Relaxed surfaces of NbCrO4 (P2/c)

Miller indices refer to the conventional cell with roughly a = 4.6 Å, b = 5.6 Å, c = 5.0 Å, beta = 89.0°. A slab's termination, or an adsorbate's site, needn't be the most stable one. Unless it was free, the lattice is the bulk crystal's, which may come from another functional.

A (11-1) slab (16 Cr, 16 Nb and 64 O atoms), relaxed in r2SCAN+U:
96
Lattice="7.4911 0 0 0.7018 11.9053 0 0 0 25.8173" pbc="T T F"
O 5.531 5.165 7.483
O 2.137 11.118 7.483
O 6.659 2.796 7.751
O 2.755 5.944 7.788
O 3.265 8.749 7.751
O 6.852 11.896 7.788
Cr 5.196 1.583 8.323
O 3.856 3.072 8.338
Cr 1.802 7.536 8.323
O 7.952 9.024 8.338
O 3.546 0.506 8.468
Nb 7.113 4.407 8.508
O 7.642 6.459 8.468
Nb 3.719 10.36 8.508
Nb 4.068 5.016 8.616
Nb 0.673 10.969 8.616
Cr 2.343 1.986 8.946
Cr 6.439 7.938 8.946
O 1.334 3.704 9.214
O 5.43 9.657 9.214
O 0.751 0.903 9.466
O 4.848 6.856 9.466
O 5.963 4.364 9.923
O 2.568 10.316 9.923
O 5.572 1.542 10.214
O 2.177 7.495 10.214
O 3.348 5.082 10.544
O 7.444 11.034 10.544
O 2.857 2.24 10.755
O 6.954 8.193 10.755
Cr 1.854 3.921 11.129
Cr 5.95 9.874 11.129
Nb 7.414 0.958 11.212
Nb 4.019 6.91 11.212
O 0.569 5.427 11.35
O 4.666 11.379 11.35
O 0.199 2.843 11.547
O 4.296 8.796 11.547
Nb 4.303 1.317 11.708
Nb 0.909 7.27 11.708
Cr 6.437 4.361 11.81
Cr 3.042 10.314 11.81
O 1.353 0.113 12.137
O 5.45 6.066 12.137
O 4.906 3.258 12.389
O 1.511 9.21 12.389
O 6.039 0.829 12.676
O 2.644 6.782 12.676
O 2.268 3.908 13.142
O 6.364 9.861 13.142
O 3.401 1.479 13.428
O 7.497 7.432 13.428
O 6.953 4.624 13.68
O 3.559 10.577 13.68
Cr 1.87 0.376 14.007
Cr 5.967 6.329 14.007
Nb 4.004 3.42 14.11
Nb 0.609 9.372 14.11
O 0.616 1.894 14.27
O 4.713 7.847 14.27
O 4.343 5.263 14.467
O 0.948 11.216 14.467
Nb 0.893 3.779 14.606
Nb 4.989 9.732 14.606
Cr 6.453 0.816 14.688
Cr 3.058 6.769 14.688
O 5.449 2.497 15.063
O 2.055 8.45 15.063
O 1.564 5.608 15.274
O 5.661 11.561 15.274
O 2.735 3.195 15.604
O 6.831 9.148 15.604
O 2.344 0.373 15.894
O 6.441 6.326 15.894
O 7.556 3.834 16.352
O 4.161 9.787 16.352
O 6.973 1.033 16.603
O 3.578 6.986 16.603
Cr 5.964 2.751 16.871
Cr 2.57 8.704 16.871
Nb 0.844 5.673 17.201
Nb 4.941 11.626 17.201
Nb 1.193 0.33 17.31
O 4.761 4.231 17.35
Nb 5.29 6.282 17.31
O 1.367 10.183 17.35
O 4.451 1.666 17.48
Cr 3.111 3.154 17.495
O 1.056 7.618 17.48
Cr 7.207 9.107 17.495
O 2.157 4.746 18.029
O 6.253 10.699 18.029
O 1.648 1.941 18.066
O 5.744 7.894 18.066
O 6.872 5.524 18.334
O 3.477 11.477 18.334

A (010) slab (8 Cr, 8 Nb and 32 O atoms), relaxed in r2SCAN+U:
48
Lattice="5.0003 0 0 -0.1707 9.1857 0 0 0 24.6584" pbc="T T F"
O 2.601 1.085 7.341
O 4.814 3.507 7.341
O 2.515 5.678 7.341
O 4.729 8.1 7.341
Nb 1.25 0 8.007
Nb 1.165 4.593 8.007
Cr 3.708 2.296 8.607
Cr 3.622 6.889 8.607
O 0.297 1.252 9.018
O 2.117 3.341 9.018
O 0.212 5.845 9.018
O 2.032 7.934 9.018
O 2.854 1.23 10.138
O 4.561 3.363 10.138
O 2.769 5.823 10.138
O 4.476 7.956 10.138
Cr 1.207 2.296 10.432
Cr 1.122 6.889 10.432
Nb 3.75 0 11.3
Nb 3.665 4.593 11.3
O 0.359 1.047 11.722
O 2.056 3.546 11.722
O 0.274 5.64 11.722
O 1.971 8.139 11.722
O 2.859 1.047 12.936
O 4.556 3.546 12.936
O 2.774 5.64 12.936
O 4.471 8.139 12.936
Nb 1.25 0 13.359
Nb 1.165 4.593 13.359
Cr 3.708 2.296 14.226
Cr 3.622 6.889 14.226
O 0.354 1.23 14.521
O 2.061 3.363 14.521
O 0.268 5.823 14.521
O 1.976 7.956 14.521
O 2.797 1.252 15.641
O 4.618 3.341 15.641
O 2.712 5.845 15.641
O 4.532 7.934 15.641
Cr 1.207 2.296 16.052
Cr 1.122 6.889 16.052
Nb 3.75 0 16.651
Nb 3.665 4.593 16.651
O 0.101 1.085 17.317
O 2.314 3.507 17.317
O 0.015 5.678 17.317
O 2.229 8.1 17.317

A (011) slab (12 Cr, 12 Nb and 48 O atoms), relaxed in r2SCAN+U:
72
Lattice="7.4911 0 0 -0.1139 9.1866 0 0 0 25.6872" pbc="T T F"
O 4.158 0.862 7.437
O 4.101 5.455 7.437
Cr 5.486 2.162 7.847
O 6.903 3.449 7.845
Cr 5.429 6.755 7.847
O 6.846 8.043 7.845
O 1.518 0.753 8.276
O 1.461 5.347 8.276
Nb 3.214 0.114 8.877
Nb 3.157 4.707 8.877
O 4.491 3.224 8.997
O 4.434 7.817 8.997
O 6.203 1.237 9.282
Nb 0.082 4.388 9.269
O 6.146 5.83 9.282
Nb 0.025 8.981 9.269
O 1.801 3.404 9.777
O 1.744 7.997 9.777
O 3.536 1.197 10.332
O 3.479 5.791 10.332
Cr 5.189 2.287 10.667
Cr 5.132 6.88 10.667
O 6.698 3.533 10.815
O 6.641 8.127 10.815
O 0.757 1.021 11.09
O 0.7 5.614 11.09
Cr 2.239 2.301 11.369
Cr 2.182 6.895 11.369
O 3.898 3.36 11.716
O 3.841 7.953 11.716
O 5.614 1.061 12.137
O 5.557 5.654 12.137
Nb 7.402 0.071 12.517
Nb 7.345 4.664 12.517
O 1.276 3.367 12.704
O 1.219 7.96 12.704
O 2.821 1.278 12.984
O 2.764 5.871 12.984
Nb 4.186 4.574 13.17
Nb 4.129 9.167 13.17
O 5.973 3.584 13.55
O 5.916 8.177 13.55
O 0.198 1.285 13.971
O 0.141 5.878 13.971
Cr 1.857 2.343 14.318
Cr 1.8 6.937 14.318
O 3.339 3.624 14.597
O 3.282 8.217 14.597
O 4.89 1.111 14.872
O 4.833 5.705 14.872
Cr 6.399 2.358 15.02
Cr 6.342 6.951 15.02
O 0.56 3.448 15.355
O 0.503 8.041 15.355
O 2.295 1.241 15.911
O 2.238 5.834 15.911
Nb 4.015 0.257 16.418
O 5.384 3.408 16.405
Nb 3.958 4.85 16.418
O 5.327 8.001 16.405
O 7.097 1.421 16.69
O 7.04 6.014 16.69
Nb 0.883 4.531 16.811
Nb 0.826 9.124 16.811
O 2.578 3.891 17.411
O 2.521 8.485 17.411
O 4.684 1.196 17.843
Cr 6.102 2.483 17.84
O 4.628 5.789 17.843
Cr 6.045 7.077 17.84
O 7.429 3.783 18.251
O 7.373 8.376 18.251

A (110) slab (12 Cr, 12 Nb and 48 O atoms), relaxed in r2SCAN+U:
72
Lattice="5.0003 0 0 -0.1707 14.451 0 0 0 24.618" pbc="T T F"
O 0.94 5.067 7.018
O 0.854 12.293 7.018
O 1.527 1.641 7.051
O 1.441 8.866 7.051
Cr 1.239 6.962 7.553
Cr 1.153 14.188 7.553
Nb 1.028 3.323 7.764
Nb 0.943 10.549 7.764
O 2.904 6.454 8.155
O 2.819 13.68 8.155
O 4.356 2.878 8.257
O 4.27 10.104 8.257
O 0.444 0.087 9.221
O 0.359 7.313 9.221
O 2 3.715 9.35
O 1.915 10.94 9.35
Nb 3.659 6.462 9.838
Nb 3.574 13.687 9.838
Cr 3.675 2.971 10.049
Cr 3.59 10.196 10.049
O 2.89 1.149 10.117
O 4.527 4.77 10.132
O 2.805 8.375 10.117
O 4.442 11.995 10.132
O 0.371 2.425 10.941
O 2.042 6.043 10.895
O 0.286 9.651 10.941
O 1.957 13.269 10.895
Cr 1.178 4.255 11.086
Cr 1.093 11.48 11.086
Nb 1.266 0.739 11.155
Nb 1.181 7.965 11.155
O 4.557 7.058 11.714
O 4.472 14.283 11.714
O 2.851 3.444 11.796
O 2.766 10.67 11.796
O 2.149 0.862 12.822
O 2.064 8.087 12.822
O 0.357 4.474 12.904
O 0.272 11.699 12.904
Cr 3.822 0.051 13.532
Nb 3.734 3.567 13.463
Cr 3.737 7.277 13.532
Nb 3.649 10.792 13.463
O 4.629 1.881 13.677
O 2.873 5.488 13.723
O 4.544 9.106 13.677
O 2.787 12.714 13.723
O 2.11 3.157 14.501
O 0.388 6.762 14.486
O 2.025 10.382 14.501
O 0.303 13.988 14.486
Cr 1.325 1.335 14.569
Cr 1.24 8.561 14.569
Nb 1.256 5.07 14.78
Nb 1.17 12.295 14.78
O 3 0.591 15.268
O 2.915 7.817 15.268
O 4.556 4.219 15.397
O 4.471 11.444 15.397
O 0.645 1.428 16.361
O 0.559 8.654 16.361
O 2.011 5.077 16.463
O 1.925 12.303 16.463
Nb 3.972 0.983 16.854
Nb 3.886 8.208 16.854
Cr 3.676 4.569 17.065
Cr 3.591 11.795 17.065
O 3.474 2.666 17.567
O 3.975 6.464 17.6
O 3.388 9.891 17.567
O 3.89 13.69 17.6
